Fe4TiSi3 (P4/mmm)

The starting structure is a guess, made by putting other elements into another crystal's structure, and relaxing or resizing it with learned potentials.

Structure relaxed by r2SCAN in the program VASP. Also run on that structure: the hybrid HSE06 (VASP). Relaxed separately: PBEsol (VASP) and the machine-learned potential MACE-MPA-0.

Computing times, on virtual CPUs of a shared Intel Xeon server
Method | k-points | One run
r2SCAN (VASP) | 9×9×6 | not given
r2SCAN (GPAW) | 9×9×6 | 2.3 min on 4 CPUs
PBEsol (VASP) | 9×9×6 | not given
TPSS (VASP) | 9×9×6 | not given
v2-sregTM (VASP) | 9×9×6 | not given
sX-LDA (VASP) | 5×5×4 | not given
HSE06 (VASP) | 5×5×4 | not given
MACE-MPA-0 | n/a | under 1 s on 1 CPU
PBEsol+DMFT (w2dynamics) | 12×12×8 | not given
One run is the wall time to compute the 8-atom cell from scratch, at fixed geometry with those k-points, plus any analysis of its bands, orbitals and charges, which differs between methods. DMFT's k-points and times are for primitive cells, which can have fewer atoms, and one run covers its bands and all the iterations of its loop.

The properties listed below are for a state with no moment on Fe. The density of states is a broadened average over interpolated bands, and can be 20% or more from the value at the Fermi level itself.

Property | Method and value
Band gap (eV) | r2SCAN gives 0.13, HSE06 gives 1.10, PBEsol gives 0.00
Formation energy (eV/atom) | r2SCAN gives −0.423, PBEsol gives −0.744, MACE-MPA-0 gives −0.567
Volume per atom (Å³) | r2SCAN gives 10.71, PBEsol gives 10.67, MACE-MPA-0 gives 10.83
Bulk modulus (GPa) | MACE-MPA-0 gives 273
Density of states at E_F (states/eV per atom) | PBEsol gives 0.26
Highest phonon at Γ (cm⁻¹) | PBEsol gives 477, MACE-MPA-0 gives 357

The r2SCAN gap is so narrow that the bands may be crossed or inverted. Dynamical mean-field theory (PBEsol+DMFT in w2dynamics; U = 6.6 eV and J = 0.82 eV on Fe d; U = 3.7 eV and J = 0.57 eV on Ti d) describes the paramagnet at 600 K. Such results depend on U and J. The paramagnet is a Fermi liquid. It has a mass enhancement of 1.3 and no large unscreened d moment.

At 0 K, PBEsol finds no imaginary vibration at the zone centre.

{"space_group": "P4/mmm (No. 123)", "abc_angstrom": [3.926, 3.926, 5.555], "angles": [90, 90, 90], "sites": [["Si", "1b", 0, 0, 0.5], ["Si", "1c", 0.5, 0.5, 0], ["Si", "1d", 0.5, 0.5, 0.5], ["Ti", "1a", 0, 0, 0], ["Fe", "4i", 0, 0.5, 0.2595]]}